Relaxed structures from a DFT study of W on S's site beside a vacancy of S in the same plane in free-standing monolayer 2H-WS2

They can include metastable forms and reference structures, such as a clean host or a free molecule. Learned potentials proposed many of the starting structures, and made any amorphous part.

A slab (S70W37), relaxed in HSE06:
107
Lattice="18.9535 0 0 -9.4768 16.4142 0 0 0 19" pbc="T T F"
S 0.072 1.76 7.736
S 15.671 1.75 7.835
S -1.599 4.665 7.76
S 3.255 1.767 7.947
S 1.524 4.61 7.999
S 14.187 4.586 7.975
S 0.018 7.314 8.007
S -3.204 7.353 7.961
S -1.573 10.071 8.047
S -7.893 15.487 8.033
S 7.916 15.469 8.006
S 6.354 1.827 8.084
S 9.491 1.833 8.11
S 12.633 1.84 8.068
S 4.715 4.581 8.097
S 7.887 4.57 8.132
S 11.04 4.567 8.099
S 3.156 7.259 8.134
S 9.454 7.296 8.135
S 12.602 7.306 8.079
S 1.593 10.008 8.114
S 4.734 10.002 8.149
S 7.884 10.016 8.143
S 11.037 10.03 8.115
S -4.759 10.053 8.071
S 3.165 12.741 8.12
S 6.321 12.741 8.113
S 9.476 12.748 8.096
S -6.325 12.766 8.085
S -3.147 12.774 8.079
S 0.021 12.77 8.098
S -4.695 15.478 8.05
S -1.55 15.504 8.092
S 1.591 15.501 8.1
S 4.721 15.466 8.055
S 6.299 7.29 8.153
W -1.538 2.751 9.144
W 1.558 2.674 9.398
W -3.089 5.511 9.427
W 15.835 0.007 9.527
W -0.011 0.113 9.519
W 14.299 2.776 9.529
W -0.199 5.481 9.498
W 12.667 0.014 9.629
W 4.729 2.728 9.603
W 3.088 5.408 9.642
W 12.659 5.475 9.614
W -4.74 8.209 9.604
W -1.593 8.206 9.551
W -3.161 10.944 9.624
W -0.001 10.935 9.645
W -7.905 13.698 9.63
W -4.733 13.68 9.632
W -1.568 13.678 9.648
W 7.913 13.697 9.634
W -6.301 16.408 9.564
W -3.147 16.41 9.633
W 9.496 0.005 9.661
W 7.906 2.734 9.67
W 11.083 2.747 9.655
W 6.29 5.457 9.692
W 9.479 5.47 9.686
W 1.546 8.162 9.655
W 4.713 8.179 9.711
W 7.885 8.199 9.708
W 11.053 8.207 9.671
W 3.153 10.924 9.69
W 6.313 10.937 9.698
W 9.472 10.946 9.681
W -6.322 10.951 9.652
W 1.593 13.679 9.665
W 4.75 13.68 9.657
S 16.093 1.917 10.996
S 3.075 1.816 11.072
W -0.262 2.491 11.133
S 14.382 4.583 11.078
S -3.112 7.226 11.097
S -0.119 7.209 11.143
S -7.935 15.605 11.12
S 7.938 15.61 11.122
S 6.292 1.817 11.192
S 9.506 1.828 11.22
S 12.75 1.868 11.151
S 1.228 4.406 11.154
S 4.671 4.508 11.208
S 7.891 4.547 11.24
S 11.109 4.563 11.214
S 3.09 7.217 11.228
S 9.488 7.29 11.249
S 12.67 7.283 11.19
S -4.726 10.016 11.186
S -1.593 9.994 11.163
S 1.547 9.991 11.219
S 11.067 10.037 11.228
S -6.324 12.793 11.197
S -3.159 12.761 11.192
S 0.002 12.758 11.21
S 3.169 12.773 11.228
S 6.338 12.801 11.221
S 9.482 12.805 11.21
S -4.753 15.513 11.17
S -1.574 15.503 11.206
S 1.617 15.521 11.209
S 4.805 15.554 11.157
S 6.297 7.271 11.264
S 4.723 10.018 11.259
S 7.898 10.037 11.256

A slab (S70W37, charge -1, net moment 1 μB), relaxed in r2SCAN+rVV10:
107
Lattice="19.0199 0 0 -9.5099 16.4717 0 0 0 19" pbc="T T F"
S 0.054 1.775 7.743
S -1.605 4.667 7.731
S 3.249 1.782 7.945
S 15.745 1.765 7.858
S -3.211 7.385 7.946
S 1.541 4.636 7.969
S 14.242 4.592 7.978
S 0.013 7.348 7.989
S -1.58 10.116 8.035
S -7.921 15.54 8.017
S -4.718 15.54 8.047
S 7.933 15.524 7.999
S 6.367 1.838 8.088
S 9.522 1.841 8.118
S 12.682 1.845 8.079
S 4.73 4.595 8.094
S 7.912 4.584 8.135
S 11.08 4.579 8.103
S 3.167 7.292 8.122
S 9.486 7.317 8.133
S 12.648 7.326 8.073
S 4.746 10.041 8.144
S 7.907 10.049 8.137
S -4.776 10.091 8.061
S 1.596 10.053 8.106
S 11.076 10.062 8.106
S -6.346 12.813 8.074
S -3.159 12.827 8.074
S 0.018 12.824 8.097
S 3.172 12.795 8.12
S 6.332 12.787 8.107
S 9.504 12.791 8.085
S 4.739 15.53 8.066
S -1.559 15.566 8.096
S 1.595 15.562 8.107
S 6.319 7.313 8.15
W -1.524 2.783 9.18
W 1.536 2.709 9.384
W -3.083 5.534 9.415
W 15.897 0.011 9.542
W -0.012 0.096 9.517
W 14.356 2.78 9.544
W -0.195 5.487 9.472
W -1.605 8.244 9.54
W 6.344 -0.001 9.639
W 12.709 0.016 9.644
W 4.73 2.74 9.606
W 3.092 5.435 9.632
W 12.709 5.491 9.616
W -4.753 8.239 9.595
W 1.55 8.196 9.644
W -6.344 10.99 9.646
W -3.173 10.988 9.619
W -0.004 10.979 9.642
W -7.935 13.744 9.621
W -4.754 13.732 9.63
W 7.934 13.741 9.628
W -6.336 16.467 9.561
W 9.525 0.007 9.672
W 7.927 2.745 9.68
W 11.123 2.756 9.666
W 6.307 5.476 9.696
W 9.512 5.487 9.691
W 4.725 8.21 9.708
W 7.911 8.227 9.708
W 11.092 8.235 9.668
W 3.159 10.967 9.689
W 6.331 10.976 9.696
W 9.504 10.983 9.674
W -1.578 13.731 9.652
W 1.594 13.732 9.673
W 4.763 13.73 9.663
S 16.155 1.929 11.02
S 3.05 1.83 11.07
S 1.196 4.403 11.136
S 14.45 4.604 11.081
S -0.12 7.227 11.124
S -3.119 7.252 11.093
S -7.972 15.653 11.121
S 7.979 15.655 11.127
S 6.3 1.827 11.202
S 9.534 1.837 11.235
S 12.796 1.875 11.17
W -0.262 2.425 11.197
S 4.671 4.529 11.212
S 11.152 4.582 11.224
S 3.092 7.245 11.226
S 12.719 7.31 11.189
S -1.601 10.032 11.162
S 1.547 10.025 11.219
S -4.743 10.052 11.183
S 11.106 10.073 11.226
S -6.35 12.838 11.195
S -3.176 12.808 11.196
S -0.003 12.804 11.217
S 3.177 12.819 11.237
S 6.36 12.844 11.225
S 9.513 12.848 11.205
S -4.782 15.571 11.174
S -1.588 15.56 11.217
S 1.618 15.576 11.226
S 4.825 15.608 11.173
S 7.914 4.565 11.25
S 6.314 7.299 11.269
S 9.521 7.317 11.253
S 4.735 10.055 11.261
S 7.925 10.073 11.256

A slab (S70W37, charge -1, net moment 3 μB), relaxed in r2SCAN+rVV10:
107
Lattice="19.0199 0 0 -9.5099 16.4717 0 0 0 19" pbc="T T F"
S 0.025 1.805 7.774
S -1.576 4.681 7.754
S 3.239 1.787 7.937
S 15.751 1.759 7.856
S 1.609 4.641 7.905
S 14.223 4.579 7.946
S -3.192 7.361 7.95
S 0.023 7.371 7.969
S -1.579 10.095 8.041
S -4.728 15.539 8.042
S 7.932 15.541 8.015
S -7.932 15.553 8.015
S 6.364 1.832 8.068
S 9.514 1.832 8.097
S 12.661 1.825 8.054
S 4.753 4.595 8.068
S 7.919 4.581 8.111
S 11.078 4.575 8.082
S 3.188 7.309 8.093
S 6.335 7.321 8.125
S 9.495 7.32 8.112
S 12.657 7.326 8.057
S -4.768 10.083 8.056
S 1.602 10.067 8.089
S 4.757 10.056 8.126
S 7.916 10.06 8.123
S 11.082 10.067 8.096
S -6.347 12.814 8.071
S -3.162 12.817 8.071
S 0.013 12.815 8.09
S 3.174 12.8 8.11
S 6.338 12.8 8.101
S 9.504 12.802 8.082
S 4.741 15.53 8.061
S -1.568 15.556 8.085
S 1.587 15.55 8.093
W -1.583 2.819 9.214
W 1.546 2.764 9.37
W -3.14 5.449 9.406
W -0.053 5.47 9.42
W -0.014 0.106 9.529
W 14.323 2.759 9.527
W -1.588 8.216 9.541
W 6.34 -0.002 9.627
W 12.697 0.007 9.631
W 15.883 0.022 9.552
W 4.737 2.744 9.587
W 11.113 2.748 9.644
W 3.121 5.444 9.608
W 12.706 5.482 9.599
W -4.747 8.227 9.585
W 1.569 8.208 9.619
W -6.34 10.986 9.639
W -3.17 10.977 9.618
W -0.001 10.972 9.636
W -4.755 13.729 9.626
W -1.582 13.724 9.645
W 7.934 13.75 9.629
W -7.936 13.751 9.618
W -6.347 16.47 9.556
W 9.518 0.001 9.656
W 7.924 2.742 9.658
W 6.321 5.482 9.671
W 9.514 5.487 9.668
W 4.743 8.22 9.684
W 7.921 8.232 9.687
W 11.098 8.232 9.652
W 3.166 10.972 9.676
W 6.339 10.984 9.684
W 9.51 10.988 9.665
W 1.59 13.726 9.663
W 4.763 13.733 9.658
S 16.106 1.939 11.034
S 3.046 1.848 11.052
S 1.29 4.447 11.13
S 14.407 4.562 11.087
S -3.127 7.205 11.065
S -0.07 7.207 11.091
S -7.972 15.657 11.125
S 7.973 15.667 11.135
S 6.299 1.829 11.186
S 9.527 1.834 11.215
S 12.772 1.861 11.159
W -0.226 2.444 11.204
S 4.692 4.537 11.189
S 7.919 4.565 11.227
S 11.145 4.577 11.201
S 3.115 7.259 11.199
S 6.326 7.303 11.246
S 9.526 7.315 11.233
S 12.722 7.302 11.174
S -4.74 10.04 11.177
S -1.595 10.013 11.157
S 1.559 10.026 11.206
S 4.745 10.059 11.244
S 7.931 10.074 11.242
S 11.109 10.069 11.215
S -6.35 12.836 11.19
S -3.177 12.802 11.193
S -0.005 12.798 11.211
S 3.176 12.818 11.228
S 6.361 12.847 11.221
S 9.516 12.85 11.203
S -4.785 15.575 11.165
S -1.592 15.558 11.206
S 1.608 15.57 11.213
S 4.81 15.608 11.172

A slab (S70W37, charge -1, net moment 1 μB), relaxed in HSE06:
107
Lattice="18.9535 0 0 -9.4768 16.4142 0 0 0 19" pbc="T T F"
S 0.061 1.76 7.747
S -1.599 4.654 7.737
S 3.24 1.774 7.949
S 15.69 1.757 7.861
S -3.201 7.36 7.948
S 1.535 4.624 7.97
S 14.195 4.576 7.984
S 0.016 7.324 7.989
S -1.573 10.085 8.034
S -7.891 15.482 8.019
S -4.7 15.486 8.049
S 7.907 15.465 7.998
S 6.347 1.832 8.09
S 9.491 1.835 8.12
S 12.642 1.839 8.082
S 4.713 4.58 8.1
S 7.886 4.568 8.138
S 11.044 4.563 8.106
S 3.157 7.264 8.127
S 9.454 7.29 8.136
S 12.604 7.3 8.076
S 1.593 10.017 8.106
S 4.731 10.004 8.145
S 7.881 10.011 8.138
S 11.039 10.025 8.107
S -4.758 10.055 8.062
S 3.162 12.749 8.12
S 6.311 12.739 8.107
S 9.473 12.742 8.085
S -6.322 12.766 8.076
S -3.147 12.783 8.074
S 0.02 12.78 8.097
S -1.552 15.512 8.097
S 1.592 15.508 8.108
S 4.723 15.474 8.065
S 6.298 7.287 8.152
W -1.511 2.769 9.175
W 1.534 2.703 9.382
W -3.07 5.521 9.415
W 15.844 0.005 9.537
W -0.011 0.085 9.512
W 14.309 2.771 9.545
W -0.193 5.474 9.467
W -1.598 8.219 9.534
W 6.323 0 9.636
W 12.668 0.015 9.641
W 4.717 2.73 9.605
W 3.081 5.415 9.635
W 12.665 5.473 9.615
W -4.736 8.211 9.593
W 1.546 8.169 9.642
W -0.003 10.942 9.637
W -6.321 10.95 9.643
W -3.161 10.95 9.614
W -7.906 13.693 9.618
W -4.736 13.683 9.626
W -1.571 13.684 9.647
W 7.908 13.689 9.624
W -6.314 16.407 9.559
W 9.494 0.007 9.668
W 7.901 2.735 9.677
W 11.087 2.746 9.664
W 6.286 5.457 9.695
W 9.481 5.467 9.69
W 4.71 8.181 9.706
W 7.884 8.197 9.705
W 11.055 8.205 9.667
W 3.15 10.928 9.685
W 6.311 10.936 9.692
W 9.472 10.942 9.671
W 1.591 13.684 9.668
W 4.748 13.68 9.658
S 16.105 1.915 11.007
S 3.04 1.823 11.063
S 1.204 4.396 11.123
S 14.401 4.592 11.076
S -3.104 7.232 11.088
S -0.122 7.206 11.117
S -7.943 15.595 11.114
S 7.952 15.594 11.119
S 6.28 1.819 11.196
S 9.503 1.83 11.227
S 12.754 1.868 11.164
W -0.261 2.413 11.198
S 4.659 4.512 11.207
S 7.888 4.549 11.244
S 11.114 4.566 11.218
S 3.083 7.223 11.22
S 9.49 7.291 11.247
S 12.676 7.285 11.184
S -4.725 10.018 11.175
S -1.594 9.999 11.152
S 1.543 9.992 11.211
S 7.899 10.036 11.249
S 11.069 10.037 11.219
S -6.327 12.792 11.187
S -3.163 12.763 11.187
S -0.001 12.76 11.208
S 3.168 12.773 11.228
S 6.339 12.797 11.216
S 9.481 12.8 11.198
S -4.764 15.516 11.166
S -1.58 15.505 11.209
S 1.615 15.521 11.217
S 4.811 15.551 11.164
S 6.293 7.273 11.263
S 4.72 10.02 11.253

A slab (S70W37, charge -1, net moment 3 μB), relaxed in HSE06:
107
Lattice="18.9535 0 0 -9.4768 16.4142 0 0 0 19" pbc="T T F"
S 0.028 1.794 7.781
S -1.573 4.674 7.761
S 3.227 1.779 7.945
S 15.697 1.754 7.86
S 1.609 4.624 7.905
S 14.164 4.56 7.945
S -3.183 7.343 7.951
S 0.023 7.348 7.971
S -1.574 10.06 8.044
S -7.905 15.497 8.019
S -4.712 15.484 8.046
S 7.905 15.484 8.016
S 6.342 1.824 8.07
S 9.48 1.824 8.098
S 12.619 1.819 8.057
S 4.738 4.578 8.072
S 7.891 4.564 8.112
S 11.036 4.558 8.083
S 3.176 7.282 8.097
S 6.312 7.295 8.126
S 9.46 7.294 8.113
S 12.609 7.301 8.058
S 1.597 10.033 8.09
S 4.741 10.02 8.128
S 7.888 10.025 8.124
S 11.042 10.032 8.097
S -4.753 10.05 8.057
S -6.326 12.769 8.074
S -3.151 12.772 8.073
S 0.013 12.771 8.092
S 3.164 12.756 8.111
S 6.317 12.755 8.104
S 9.471 12.756 8.085
S -1.562 15.501 8.087
S 1.582 15.496 8.095
S 4.725 15.477 8.063
W -1.572 2.812 9.211
W 1.538 2.757 9.373
W -0.04 5.448 9.416
W 15.806 5.435 9.4
W 15.829 0.019 9.549
W -0.015 0.099 9.528
W 14.274 2.754 9.526
W -1.584 8.187 9.54
W 12.654 0.007 9.628
W 4.723 2.734 9.587
W 11.073 2.738 9.641
W 3.112 5.423 9.609
W 12.658 5.463 9.596
W -4.734 8.2 9.58
W 1.564 8.181 9.616
W 11.057 8.204 9.649
W -6.319 10.948 9.637
W -3.16 10.939 9.616
W -0.001 10.934 9.634
W -7.909 13.702 9.617
W -4.739 13.681 9.624
W -1.576 13.676 9.643
W 7.907 13.701 9.628
W -6.325 16.41 9.557
W -3.159 16.412 9.625
W 9.486 0.001 9.653
W 7.897 2.732 9.655
W 6.3 5.463 9.668
W 9.479 5.468 9.665
W 4.727 8.191 9.681
W 7.892 8.203 9.684
W 3.156 10.934 9.673
W 6.317 10.945 9.681
W 9.476 10.949 9.663
W 1.585 13.678 9.66
W 4.747 13.685 9.655
S 3.038 1.841 11.046
S 16.049 1.932 11.022
S 12.727 1.857 11.15
S 1.301 4.438 11.13
S 14.35 4.55 11.082
S -3.123 7.183 11.057
S -0.067 7.181 11.083
S -7.944 15.6 11.121
S 7.944 15.608 11.13
S 6.279 1.822 11.18
S 9.494 1.827 11.208
W -0.231 2.447 11.213
S 4.68 4.52 11.184
S 7.892 4.549 11.22
S 11.103 4.561 11.193
S 3.106 7.236 11.192
S 6.304 7.278 11.239
S 9.492 7.29 11.225
S 12.675 7.278 11.166
S -4.726 10.005 11.17
S -1.59 9.978 11.15
S 1.554 9.991 11.199
S 4.729 10.023 11.237
S 7.903 10.038 11.235
S 11.069 10.033 11.208
S -6.328 12.79 11.183
S -3.166 12.757 11.186
S -0.005 12.753 11.204
S 3.166 12.773 11.221
S 6.338 12.801 11.214
S 9.482 12.803 11.197
S -4.768 15.519 11.159
S -1.586 15.503 11.198
S 1.603 15.516 11.206
S 4.795 15.553 11.164

A slab (S70W37, charge -2), relaxed in r2SCAN+rVV10:
107
Lattice="19.0199 0 0 -9.5099 16.4717 0 0 0 19" pbc="T T F"
S -1.571 4.685 7.737
S 15.668 1.707 7.776
S 0.041 1.855 7.787
S 3.272 1.776 7.921
S 12.642 1.823 8.044
S 1.573 4.616 7.984
S 14.236 4.587 7.956
S -3.195 7.366 7.959
S 0.026 7.367 7.982
S -1.581 10.102 8.043
S -4.724 15.538 8.049
S 4.716 15.506 8.044
S 7.936 15.545 8.007
S -7.942 15.578 8.039
S 6.376 1.83 8.074
S 9.51 1.832 8.098
S 4.744 4.602 8.087
S 7.918 4.587 8.124
S 11.08 4.579 8.09
S 3.182 7.298 8.114
S 6.332 7.323 8.146
S 9.496 7.324 8.131
S 12.659 7.328 8.072
S -4.774 10.088 8.066
S 1.599 10.056 8.105
S 4.755 10.051 8.144
S 7.917 10.062 8.141
S 11.08 10.072 8.114
S -6.354 12.823 8.083
S -3.167 12.818 8.077
S 0.009 12.812 8.093
S 3.168 12.787 8.115
S 6.34 12.796 8.109
S 9.506 12.811 8.096
S 1.574 15.542 8.088
S -1.569 15.552 8.086
W 17.305 2.803 9.157
W 1.642 2.721 9.424
W -3.095 5.468 9.416
W 15.844 0.013 9.525
W -0.046 0.155 9.52
W 14.317 2.733 9.508
W -0.129 5.516 9.466
W -1.586 8.23 9.547
W 3.183 0.017 9.568
W 12.684 -0.001 9.62
W 4.75 2.729 9.596
W 11.108 2.745 9.646
W 3.111 5.441 9.627
W 12.712 5.481 9.604
W -4.747 8.233 9.596
W 1.56 8.2 9.64
W -3.172 10.98 9.625
W -0.005 10.975 9.644
W -4.757 13.732 9.635
W -1.583 13.724 9.649
W -7.938 13.768 9.63
W 7.931 13.762 9.633
W -3.164 16.467 9.633
W 9.515 -0.002 9.657
W 7.93 2.742 9.666
W 6.32 5.481 9.687
W 9.518 5.487 9.681
W 4.737 8.219 9.703
W 7.921 8.234 9.706
W 11.102 8.235 9.669
W -6.341 10.996 9.653
W 3.162 10.968 9.689
W 6.337 10.986 9.698
W 9.509 10.996 9.682
W 1.585 13.723 9.665
W 4.754 13.727 9.659
S 16.08 1.919 11.027
S 3.113 1.832 11.104
S 12.769 1.853 11.149
W -0.331 2.622 11.065
S 14.429 4.549 11.078
S -3.115 7.211 11.082
S -0.096 7.228 11.135
S -7.989 15.696 11.118
S 7.947 15.688 11.122
S 6.315 1.823 11.196
S 9.529 1.829 11.22
S 1.248 4.45 11.154
S 4.692 4.527 11.203
S 7.922 4.564 11.239
S 11.153 4.572 11.208
S 3.108 7.254 11.219
S 9.53 7.315 11.248
S 12.728 7.298 11.185
S -4.74 10.046 11.19
S -1.599 10.021 11.165
S 1.552 10.026 11.219
S 11.11 10.075 11.23
S -6.354 12.849 11.203
S -3.178 12.804 11.199
S -0.008 12.8 11.217
S 3.17 12.818 11.234
S 6.357 12.856 11.226
S 9.511 12.868 11.212
S -4.778 15.574 11.175
S -1.59 15.555 11.211
S 1.604 15.568 11.212
S 4.795 15.606 11.165
S 6.325 7.303 11.263
S 4.742 10.06 11.26
S 7.931 10.08 11.258

A slab (S70W37, charge -2, net moment 2 μB), relaxed in r2SCAN+rVV10:
107
Lattice="19.0199 0 0 -9.5099 16.4717 0 0 0 19" pbc="T T F"
S 0.063 1.778 7.748
S -1.585 4.664 7.735
S 15.723 1.751 7.834
S 3.255 1.779 7.934
S 1.551 4.641 7.962
S 14.246 4.589 7.969
S -3.2 7.38 7.952
S 0.017 7.359 7.993
S -1.58 10.115 8.042
S -7.923 15.54 8.015
S -4.721 15.539 8.048
S 7.927 15.52 7.996
S 6.37 1.835 8.082
S 9.517 1.837 8.112
S 12.664 1.833 8.063
S 4.733 4.599 8.09
S 7.914 4.584 8.131
S 11.082 4.577 8.098
S 3.17 7.302 8.12
S 6.324 7.318 8.149
S 9.491 7.318 8.133
S 12.655 7.326 8.073
S 4.747 10.046 8.146
S -4.772 10.088 8.065
S 1.595 10.058 8.109
S 7.91 10.052 8.139
S 11.08 10.062 8.109
S -6.344 12.811 8.077
S -3.161 12.825 8.078
S 0.013 12.822 8.1
S 3.168 12.794 8.119
S 6.331 12.788 8.107
S 9.504 12.792 8.087
S 4.727 15.522 8.055
S -1.564 15.561 8.094
S 1.585 15.554 8.102
W -1.555 2.767 9.169
W 1.568 2.725 9.385
W -3.076 5.514 9.414
W 15.878 0.015 9.533
W -0.021 0.095 9.509
W 14.333 2.754 9.528
W -0.177 5.504 9.472
W -1.598 8.244 9.547
W 3.173 -0.001 9.56
W 6.343 -0.001 9.638
W 12.698 0.011 9.634
W 4.735 2.736 9.598
W 3.094 5.446 9.63
W 12.713 5.486 9.608
W -4.747 8.234 9.597
W 1.554 8.204 9.647
W -6.341 10.989 9.65
W -3.172 10.987 9.625
W -0.006 10.981 9.647
W -7.934 13.745 9.62
W -4.755 13.732 9.633
W 7.93 13.744 9.626
W 9.52 0.004 9.668
W 7.927 2.743 9.675
W 11.119 2.75 9.659
W 6.311 5.478 9.691
W 9.515 5.485 9.687
W 4.728 8.215 9.707
W 7.915 8.228 9.707
W 11.098 8.232 9.669
W 3.158 10.971 9.692
W 6.333 10.979 9.697
W 9.507 10.985 9.677
W -1.581 13.731 9.654
W 1.59 13.73 9.673
W 4.758 13.731 9.66
S 16.155 1.93 11.005
S 3.057 1.836 11.072
S 1.242 4.427 11.115
S 14.449 4.579 11.073
S -3.114 7.235 11.093
S -0.111 7.231 11.134
S -7.979 15.661 11.115
S 7.97 15.668 11.12
S 6.301 1.827 11.199
S 9.532 1.835 11.23
S 12.787 1.864 11.167
W -0.261 2.441 11.17
S 4.676 4.531 11.205
S 7.915 4.564 11.245
S 11.155 4.577 11.217
S 3.098 7.252 11.225
S 12.726 7.301 11.187
S -4.741 10.047 11.187
S -1.601 10.031 11.168
S 1.549 10.031 11.224
S 11.108 10.071 11.228
S -6.352 12.839 11.198
S -3.178 12.809 11.2
S -0.006 12.806 11.222
S 3.175 12.822 11.238
S 6.358 12.849 11.224
S 9.512 12.853 11.206
S -4.785 15.575 11.174
S -1.591 15.561 11.217
S 1.613 15.575 11.222
S 4.816 15.611 11.168
S 6.317 7.3 11.265
S 9.526 7.314 11.251
S 4.737 10.058 11.261
S 7.927 10.074 11.256

A slab (S70W37, charge -2, net moment 4 μB), relaxed in r2SCAN+rVV10:
107
Lattice="19.0199 0 0 -9.5099 16.4717 0 0 0 19" pbc="T T F"
S 0.032 1.818 7.797
S -1.581 4.684 7.75
S 3.25 1.777 7.934
S 15.744 1.757 7.857
S 1.619 4.64 7.912
S 14.215 4.576 7.938
S 0.025 7.346 7.99
S -3.188 7.365 7.956
S -7.932 15.558 8.028
S 7.933 15.55 8.028
S 6.369 1.827 8.067
S 9.512 1.826 8.095
S 12.654 1.818 8.053
S 4.762 4.596 8.06
S 7.922 4.581 8.106
S 11.076 4.573 8.079
S 3.189 7.333 8.085
S 6.337 7.328 8.124
S 9.497 7.324 8.113
S 12.658 7.33 8.059
S -4.765 10.084 8.065
S -1.576 10.084 8.055
S 1.598 10.065 8.099
S 4.757 10.064 8.133
S 7.917 10.067 8.129
S 11.083 10.073 8.103
S -6.346 12.816 8.082
S -3.159 12.812 8.082
S 0.011 12.809 8.101
S 3.172 12.8 8.119
S 6.337 12.806 8.11
S 9.503 12.81 8.093
S -4.726 15.534 8.05
S -1.568 15.549 8.09
S 1.584 15.544 8.097
S 4.738 15.529 8.068
W -1.597 2.826 9.219
W 1.591 2.765 9.381
W -0.047 5.425 9.439
W 15.869 5.452 9.404
W -0.014 0.118 9.545
W 14.31 2.757 9.525
W 3.17 0.001 9.563
W 12.69 0.005 9.634
W 15.877 0.03 9.559
W 4.739 2.739 9.582
W 11.109 2.745 9.641
W 3.13 5.476 9.593
W 12.704 5.482 9.595
W -4.746 8.226 9.589
W -1.584 8.203 9.554
W 1.575 8.205 9.626
W -6.338 10.988 9.648
W -3.167 10.973 9.63
W -0.001 10.968 9.649
W -4.752 13.727 9.635
W -7.935 13.754 9.628
W 7.931 13.756 9.639
W -3.167 16.469 9.631
W 7.927 2.742 9.655
W 6.325 5.483 9.663
W 9.514 5.488 9.665
W 4.743 8.225 9.684
W 7.923 8.234 9.688
W 11.1 8.235 9.655
W 3.163 10.973 9.684
W 6.34 10.989 9.691
W 9.511 10.993 9.673
W -1.581 13.721 9.655
W 1.588 13.723 9.672
W 4.761 13.733 9.666
W 0.007 16.47 9.66
S 16.088 1.948 11.025
S 3.068 1.847 11.066
S 1.305 4.378 11.138
S 14.398 4.561 11.084
S -3.129 7.199 11.073
S -0.06 7.179 11.099
S -7.97 15.665 11.135
S 7.972 15.68 11.145
S 6.302 1.833 11.184
S 9.525 1.834 11.215
S 12.764 1.861 11.159
W -0.269 2.424 11.229
S 4.69 4.546 11.177
S 7.919 4.566 11.223
S 11.144 4.575 11.197
S 3.12 7.262 11.205
S 6.328 7.302 11.242
S 9.527 7.315 11.233
S 12.721 7.299 11.174
S -4.74 10.036 11.186
S -1.593 10.003 11.169
S 1.559 10.021 11.216
S 4.746 10.06 11.25
S 7.932 10.075 11.247
S 11.11 10.069 11.221
S -6.349 12.837 11.199
S -3.174 12.799 11.203
S -0.006 12.795 11.222
S 3.175 12.818 11.237
S 6.359 12.851 11.23
S 9.514 12.856 11.211
S -4.78 15.575 11.172
S -1.592 15.559 11.212
S 1.604 15.57 11.219
S 4.806 15.611 11.177

A slab (S70W37, charge -2, net moment 2 μB), relaxed in HSE06:
107
Lattice="18.9535 0 0 -9.4768 16.4142 0 0 0 19" pbc="T T F"
S -1.571 4.653 7.742
S 15.666 1.741 7.834
S 0.068 1.764 7.755
S 3.245 1.774 7.941
S 1.548 4.627 7.964
S 14.197 4.572 7.97
S 0.021 7.339 7.993
S -3.187 7.353 7.955
S -1.573 10.081 8.042
S -7.893 15.482 8.016
S 7.9 15.461 7.996
S 6.348 1.828 8.084
S 9.485 1.83 8.113
S 12.622 1.826 8.063
S 4.719 4.583 8.093
S 7.889 4.567 8.132
S 11.045 4.561 8.099
S 3.161 7.275 8.123
S 6.304 7.292 8.149
S 9.459 7.291 8.134
S 12.612 7.299 8.075
S 1.591 10.024 8.11
S 4.732 10.01 8.146
S 7.884 10.015 8.14
S 11.042 10.026 8.111
S -4.754 10.051 8.067
S 3.158 12.748 8.119
S 6.31 12.741 8.107
S 9.473 12.744 8.088
S -6.321 12.764 8.079
S -3.15 12.78 8.079
S 0.014 12.777 8.1
S -4.704 15.485 8.05
S -1.559 15.507 8.095
S 1.58 15.5 8.102
S 4.711 15.466 8.054
W -1.551 2.755 9.167
W 1.558 2.719 9.385
W -3.069 5.489 9.409
W 15.821 0.008 9.528
W -0.021 0.082 9.504
W 14.283 2.746 9.526
W -0.165 5.496 9.47
W -1.59 8.217 9.543
W 6.321 -0.001 9.635
W 12.655 0.009 9.63
W 4.723 2.728 9.597
W 3.09 5.425 9.63
W 12.67 5.466 9.606
W -4.729 8.205 9.594
W 1.551 8.177 9.645
W -6.318 10.948 9.647
W -3.16 10.949 9.621
W -0.004 10.943 9.643
W -7.906 13.695 9.618
W -4.738 13.683 9.63
W 7.904 13.692 9.623
W -6.316 16.412 9.558
W 9.488 0.004 9.664
W 7.901 2.733 9.671
W 11.082 2.74 9.654
W 6.292 5.459 9.688
W 9.484 5.466 9.683
W 4.715 8.186 9.703
W 7.889 8.198 9.703
W 11.06 8.202 9.666
W 3.15 10.932 9.687
W 6.312 10.939 9.693
W 9.475 10.944 9.674
W -1.575 13.682 9.651
W 1.585 13.682 9.668
W 4.743 13.681 9.655
S 16.095 1.918 10.997
S 3.047 1.831 11.063
S 1.255 4.433 11.114
S 14.397 4.562 11.068
S -3.101 7.206 11.083
S -0.109 7.214 11.13
S -7.952 15.603 11.109
S 7.94 15.608 11.112
S 6.281 1.82 11.192
S 9.501 1.829 11.221
S 12.743 1.857 11.157
W -0.257 2.444 11.165
S 4.666 4.514 11.199
S 7.891 4.548 11.237
S 11.118 4.561 11.208
S 3.092 7.229 11.217
S 9.494 7.288 11.243
S 12.683 7.275 11.179
S -4.723 10.011 11.18
S -1.594 9.996 11.159
S 1.546 9.998 11.216
S 7.901 10.038 11.248
S 11.071 10.034 11.22
S -6.328 12.793 11.19
S -3.166 12.763 11.192
S -0.005 12.761 11.213
S 3.165 12.776 11.229
S 6.337 12.802 11.215
S 9.48 12.805 11.199
S -4.768 15.52 11.166
S -1.584 15.506 11.209
S 1.608 15.52 11.213
S 4.8 15.554 11.159
S 6.298 7.274 11.258
S 4.723 10.023 11.253
